Relaxed structures: P63/mmc Ti3SiC2(10-12) on Fm-3m MgO(100)

1 cell of Ti3SiC2(10-12) on 6 of MgO(100), with [1-210] along [011]; the film is strained by −3.5% and −3.7% in the plane and +2.2% along its normal. The learned potential PET-MAD placed the film on the substrate, for up to three pairs of terminations. DFT then relaxed up to 6 Å on each side of the interface, with the rest of the substrate held and the rest of the film rigid, and the same atoms of each slab alone.

The interface (20 C, 54 Mg, 54 O, 10 Si and 30 Ti atoms), relaxed in r2SCAN+rVV10:
168
Lattice="2.9591 0 0 0 17.7544 0 0 0 44.8" pbc="T T F"
Mg 2.956 0 6.548
O 1.477 1.479 6.532
Mg 2.956 2.959 6.548
O 1.477 4.438 6.532
Mg 2.956 5.918 6.548
O 1.477 7.397 6.532
Mg 2.956 8.877 6.548
O 1.477 10.357 6.532
Mg 2.956 11.836 6.548
O 1.477 13.316 6.532
Mg 2.956 14.795 6.548
O 1.477 16.275 6.532
Mg 1.477 1.479 8.637
Mg 1.477 4.439 8.637
Mg 1.477 7.397 8.637
Mg 1.477 10.357 8.637
Mg 1.477 13.316 8.637
Mg 1.477 16.275 8.637
O 2.956 -0.001 8.655
O 2.956 2.958 8.655
O 2.956 5.918 8.655
O 2.956 8.877 8.655
O 2.956 11.836 8.655
O 2.956 14.795 8.655
Mg 2.957 0 10.731
O 1.478 1.479 10.749
Mg 2.957 2.959 10.731
O 1.478 4.438 10.749
Mg 2.957 5.918 10.731
O 1.478 7.397 10.749
Mg 2.957 8.877 10.731
O 1.478 10.356 10.749
Mg 2.957 11.836 10.731
O 1.478 13.315 10.749
Mg 2.957 14.795 10.731
O 1.478 16.274 10.749
O 0 0 12.831
Mg 1.48 1.479 12.831
O 0 2.959 12.831
Mg 1.48 4.439 12.831
O 0 5.918 12.831
Mg 1.48 7.398 12.831
O 0 8.877 12.831
Mg 1.48 10.357 12.831
O 0 11.836 12.831
Mg 1.48 13.316 12.831
O 0 14.795 12.831
Mg 1.48 16.275 12.831
Mg 0 0 14.924
O 1.48 1.479 14.924
Mg 0 2.959 14.924
O 1.48 4.439 14.924
Mg 0 5.918 14.924
O 1.48 7.398 14.924
Mg 0 8.877 14.924
O 1.48 10.357 14.924
Mg 0 11.836 14.924
O 1.48 13.316 14.924
Mg 0 14.795 14.924
O 1.48 16.275 14.924
O 0 0 17.016
Mg 1.48 1.479 17.016
O 0 2.959 17.016
Mg 1.48 4.439 17.016
O 0 5.918 17.016
Mg 1.48 7.398 17.016
O 0 8.877 17.016
Mg 1.48 10.357 17.016
O 0 11.836 17.016
Mg 1.48 13.316 17.016
O 0 14.795 17.016
Mg 1.48 16.275 17.016
Mg 0 0.011 19.133
O 1.48 1.455 19.112
Mg 0 2.955 19.112
O 1.48 4.428 19.092
Mg 0 5.911 19.107
O 1.48 7.401 19.089
Mg 0 8.852 19.101
O 1.48 10.38 19.107
Mg 0 11.844 19.111
O 1.48 13.342 19.138
Mg 0 14.816 19.125
O 1.48 16.263 19.154
Mg 1.48 1.499 21.234
O 0 2.929 21.171
Mg 1.48 4.443 21.19
O 0 5.917 21.168
Mg 1.48 7.357 21.211
O 0 8.874 21.165
Mg 1.48 10.302 21.161
O 0 11.889 21.22
Mg 1.48 13.351 21.218
O 0 14.799 21.342
Mg 1.48 16.314 21.281
O 0 17.747 21.261
O 1.48 4.397 23.194
O 1.48 10.329 23.201
Mg 0 11.698 23.208
Mg 0 3.011 23.284
O 1.48 7.399 23.285
Mg 0 8.803 23.293
Mg 0 0.102 23.403
O 1.48 1.511 23.365
Mg 0 5.876 23.385
O 1.48 13.305 23.522
Mg 0 14.957 23.472
O 1.48 16.338 23.456
Ti 1.48 13.211 25.475
C 0.001 5.208 25.568
Si 0.001 11.083 25.839
C 0.001 14.504 25.986
Ti 1.48 4.345 26.459
Ti 1.48 15.874 26.636
Ti 0.001 6.771 26.721
Ti 1.481 9.336 26.937
C 0.001 17.312 27.045
Ti 1.48 0.781 27.671
C 1.481 5.908 27.916
Si 1.481 11.711 27.915
Si 0.001 2.827 27.999
C 0.001 8.526 28.046
Ti 0.001 13.827 28.124
C 1.48 15.126 28.665
Ti 0.001 5.14 29.123
Ti 0 16.548 29.227
Ti 1.481 7.619 29.275
Ti 0.001 10.114 29.438
C 1.48 0.221 29.721
Ti 0.001 1.497 30.292
C 0.002 6.684 30.506
Si 0.001 12.455 30.453
Si 1.481 3.588 30.63
C 1.481 9.322 30.613
Ti 1.48 14.556 30.741
C 2.959 15.821 31.342
Ti 1.482 5.912 31.678
Ti 0.001 8.394 31.837
Ti 1.48 17.271 31.839
Ti 1.48 10.876 31.998
C 0.001 0.966 32.333
Ti 1.481 2.269 32.873
Si 1.478 13.197 33.032
C 1.481 7.471 33.08
Si 0.002 4.368 33.184
C 0.001 10.094 33.195
Ti 2.959 15.281 33.384
C 1.479 16.574 33.943
Ti 0.002 6.692 34.263
Ti 0 0.274 34.401
Ti 1.48 9.161 34.471
Ti 0.001 11.673 34.536
C 1.479 1.718 34.916
Ti 0.001 3.037 35.415
Si 1.48 5.127 35.745
C 0.002 8.225 35.742
Si 2.957 13.978 35.696
C 1.481 10.907 35.776
Ti 1.479 16.082 35.993
C 2.958 17.342 36.583
Ti 1.48 1.042 36.915
Ti 1.482 7.372 36.868
Ti 0 10.052 36.941
Ti 1.478 12.46 37.309
C 2.958 2.475 37.533
Ti 1.479 3.793 37.941
C 0 11.582 38.175
Si 0 5.892 38.419

The strained slab of P63/mmc Ti3SiC2(10-12) alone (20 C, 10 Si and 30 Ti atoms), relaxed in r2SCAN+rVV10:
60
Lattice="2.9591 0 0 0 17.7544 0 0 0 26.88" pbc="T T F"
Si 0.003 10.977 6.887
C 0.003 5.26 7.114
Ti 1.482 13.076 7.319
C 0.003 14.39 7.731
Ti 1.483 4.393 8.01
Ti 0.003 6.825 8.287
Ti 1.483 9.462 8.416
Ti 1.482 15.805 8.353
C 0.003 17.265 8.708
Ti 1.482 0.765 9.29
C 1.483 5.963 9.477
Si 1.483 11.701 9.509
Si 0.003 2.848 9.568
C 0.003 8.63 9.56
Ti 0.003 13.811 9.847
C 1.482 15.125 10.348
Ti 0.003 5.188 10.695
Ti 1.483 7.676 10.825
Ti 0.003 16.561 10.866
Ti 0.003 10.153 11.03
C 1.482 0.247 11.338
Ti 0.003 1.529 11.89
C 0.004 6.73 12.082
Si 0.003 12.476 12.108
Si 1.483 3.625 12.207
C 1.483 9.361 12.198
Ti 1.482 14.579 12.388
C 0.002 15.853 12.944
Ti 1.484 5.944 13.28
Ti 0.004 8.426 13.439
Ti 1.482 17.303 13.441
Ti 1.483 10.909 13.6
C 0.003 0.999 13.935
Ti 1.483 2.301 14.475
Si 1.48 13.23 14.634
C 1.483 7.503 14.681
Si 0.004 4.401 14.786
C 0.004 10.126 14.797
Ti 0.002 15.313 14.986
C 1.481 16.607 15.545
Ti 0.004 6.724 15.865
Ti 0.002 0.306 16.003
Ti 1.483 9.193 16.073
Ti 0.003 11.706 16.138
C 1.482 1.75 16.517
Ti 0.003 3.069 17.017
Si 1.483 5.159 17.347
C 0.004 8.257 17.344
Si 0 14.01 17.298
C 1.483 10.94 17.378
Ti 1.481 16.114 17.595
C 0.001 17.374 18.185
Ti 1.482 1.074 18.517
Ti 1.484 7.404 18.47
Ti 0.003 10.085 18.542
Ti 1.48 12.492 18.911
C 0.001 2.507 19.134
Ti 1.481 3.825 19.543
C 0.002 11.614 19.777
Si 0.003 5.924 20.02

The interface (20 C, 54 Mg, 54 O, 10 Si and 30 Ti atoms), relaxed in r2SCAN+rVV10:
168
Lattice="2.9591 0 0 0 17.7544 0 0 0 48" pbc="T T F"
Mg 2.956 0 7.098
O 1.477 1.479 7.082
Mg 2.956 2.959 7.098
O 1.477 4.438 7.082
Mg 2.956 5.918 7.098
O 1.477 7.397 7.082
Mg 2.956 8.877 7.098
O 1.477 10.357 7.082
Mg 2.956 11.836 7.098
O 1.477 13.316 7.082
Mg 2.956 14.795 7.098
O 1.477 16.275 7.082
O 2.956 -0.001 9.205
Mg 1.477 1.479 9.186
O 2.956 2.958 9.205
Mg 1.477 4.439 9.186
O 2.956 5.918 9.205
Mg 1.477 7.397 9.186
O 2.956 8.877 9.205
Mg 1.477 10.357 9.186
O 2.956 11.836 9.205
Mg 1.477 13.316 9.186
O 2.956 14.795 9.205
Mg 1.477 16.275 9.186
Mg 2.957 0 11.28
O 1.478 1.479 11.298
Mg 2.957 2.959 11.28
O 1.478 4.438 11.298
Mg 2.957 5.918 11.28
O 1.478 7.397 11.298
Mg 2.957 8.877 11.28
O 1.478 10.356 11.298
Mg 2.957 11.836 11.28
O 1.478 13.315 11.298
Mg 2.957 14.795 11.28
O 1.478 16.274 11.298
O 0 0 13.38
Mg 1.48 1.479 13.38
O 0 2.959 13.38
Mg 1.48 4.439 13.38
O 0 5.918 13.38
Mg 1.48 7.398 13.38
O 0 8.877 13.38
Mg 1.48 10.357 13.38
O 0 11.836 13.38
Mg 1.48 13.316 13.38
O 0 14.795 13.38
Mg 1.48 16.275 13.38
Mg 0 0 15.473
O 1.48 1.479 15.473
Mg 0 2.959 15.473
O 1.48 4.439 15.473
Mg 0 5.918 15.473
O 1.48 7.398 15.473
Mg 0 8.877 15.473
O 1.48 10.357 15.473
Mg 0 11.836 15.473
O 1.48 13.316 15.473
Mg 0 14.795 15.473
O 1.48 16.275 15.473
O 0 0 17.565
Mg 1.48 1.479 17.565
O 0 2.959 17.565
Mg 1.48 4.439 17.565
O 0 5.918 17.565
Mg 1.48 7.398 17.565
O 0 8.877 17.565
Mg 1.48 10.357 17.565
O 0 11.836 17.565
Mg 1.48 13.316 17.565
O 0 14.795 17.565
Mg 1.48 16.275 17.565
Mg 0.001 2.977 19.649
O 1.48 4.446 19.64
O 1.48 1.462 19.66
Mg 0.001 5.928 19.656
O 1.48 7.404 19.654
Mg 0 8.873 19.664
O 1.479 10.359 19.661
Mg 2.959 11.822 19.668
O 1.479 13.321 19.681
Mg 2.958 14.789 19.677
O 1.479 16.265 19.686
Mg 0 17.746 19.671
Mg 1.481 1.514 21.725
O 0.002 2.984 21.701
Mg 1.481 4.463 21.74
O 0.001 5.93 21.74
Mg 1.48 7.397 21.77
O 0 8.873 21.756
Mg 1.479 10.331 21.775
O 2.958 11.822 21.763
Mg 1.478 13.275 21.775
O 2.957 14.795 21.826
Mg 1.478 16.271 21.794
O 0 17.721 21.812
O 1.482 1.567 23.729
Mg 0.003 3.032 23.804
O 1.482 4.465 23.835
Mg 0.002 0.22 23.908
Mg 0.002 5.928 23.863
O 1.48 7.393 23.875
Mg 0 8.846 23.878
O 1.479 10.325 23.884
Mg 2.958 11.757 23.877
O 1.477 13.248 23.879
Mg 2.955 14.622 23.891
O 1.474 16.208 24.053
Ti 1.465 16.292 26.014
Si 1.452 0.916 26.758
C 2.943 15.427 27.024
Ti 2.934 3.01 27.453
C 1.454 4.327 27.801
Ti 2.935 5.749 28.445
Ti 1.462 14.631 28.409
Ti 2.939 17.132 28.488
C 1.455 7.216 28.775
Ti 2.934 8.466 29.396
C 2.941 13.66 29.51
Si 2.936 1.657 29.627
Si 1.449 10.61 29.654
C 1.46 16.31 29.658
Ti 1.456 3.752 29.929
C 2.936 5.061 30.436
Ti 1.461 12.912 30.689
Ti 1.457 6.486 30.945
Ti 2.939 15.383 30.928
Ti 1.459 0.092 31.088
C 2.937 7.919 31.421
Ti 1.458 9.198 31.961
Si 1.459 2.407 32.179
Si 2.941 11.305 32.187
C 1.46 14.416 32.157
C 2.939 17.052 32.267
Ti 2.937 4.494 32.477
C 1.457 5.787 33.01
Ti 2.939 13.632 33.346
Ti 2.938 7.237 33.507
Ti 1.459 16.114 33.506
Ti 2.938 0.842 33.667
C 1.458 8.687 34.001
Ti 2.938 9.982 34.532
C 2.939 15.181 34.733
Si 2.941 3.171 34.85
C 1.46 0.047 34.861
Si 1.459 12.08 34.855
Ti 1.458 5.276 35.021
C 2.936 6.55 35.59
Ti 1.459 14.393 35.918
Ti 1.456 7.983 36.06
Ti 2.939 16.828 36.097
Ti 1.461 1.542 36.323
C 2.936 9.408 36.571
Ti 1.457 10.717 37.059
Si 1.438 3.869 37.27
Si 2.936 12.784 37.269
C 1.46 15.865 37.377
C 2.94 0.767 37.489
Ti 2.934 6.019 37.621
C 1.454 7.283 38.229
Ti 2.936 8.745 38.572
Ti 2.939 14.998 38.554
Ti 1.46 17.548 38.585
C 1.456 10.213 39.158
Ti 2.936 11.554 39.513
C 2.94 16.751 39.975
Si 1.46 13.589 40.356
Ti 1.46 15.975 41.019

The strained slab of P63/mmc Ti3SiC2(10-12) alone (20 C, 10 Si and 30 Ti atoms), relaxed in r2SCAN+rVV10:
60
Lattice="2.9591 0 0 0 17.7544 0 0 0 28.8" pbc="T T F"
Ti 1.459 16.228 6.879
Si 1.457 0.867 7.551
C 2.938 15.449 7.929
Ti 2.937 2.943 8.297
C 1.458 4.253 8.714
Ti 2.937 5.704 9.332
Ti 1.459 14.642 9.312
Ti 2.938 17.139 9.358
C 1.458 7.17 9.672
Ti 2.938 8.426 10.291
C 2.938 13.667 10.403
Si 2.937 1.638 10.514
C 1.458 16.323 10.55
Si 1.46 10.584 10.579
Ti 1.458 3.718 10.829
C 2.937 5.025 11.33
Ti 1.459 12.907 11.577
Ti 1.458 6.456 11.839
Ti 2.938 15.38 11.821
Ti 1.458 0.089 11.986
C 2.938 7.888 12.318
Ti 1.458 9.166 12.86
Si 1.459 2.394 13.102
Si 2.938 11.282 13.063
C 1.459 14.404 13.051
C 2.938 17.041 13.161
Ti 2.937 4.476 13.379
C 1.457 5.767 13.908
Ti 2.939 13.612 14.243
Ti 2.938 7.216 14.404
Ti 1.459 16.094 14.403
Ti 2.938 0.822 14.564
C 1.458 8.667 14.898
Ti 2.938 9.962 15.429
C 2.939 15.161 15.63
Si 2.941 3.151 15.747
C 1.46 0.027 15.758
Si 1.459 12.06 15.752
Ti 1.458 5.256 15.918
C 2.936 6.53 16.487
Ti 1.459 14.373 16.815
Ti 1.456 7.963 16.957
Ti 2.939 16.808 16.994
Ti 1.461 1.522 17.22
C 2.936 9.388 17.468
Ti 1.457 10.697 17.956
Si 1.438 3.849 18.166
Si 2.936 12.764 18.166
C 1.46 15.845 18.274
C 2.94 0.747 18.386
Ti 2.934 5.999 18.518
C 1.454 7.263 19.126
Ti 2.936 8.724 19.47
Ti 2.939 14.978 19.452
Ti 1.46 17.528 19.482
C 1.456 10.192 20.055
Ti 2.936 11.534 20.411
C 2.94 16.731 20.872
Si 1.46 13.569 21.253
Ti 1.46 15.955 21.916
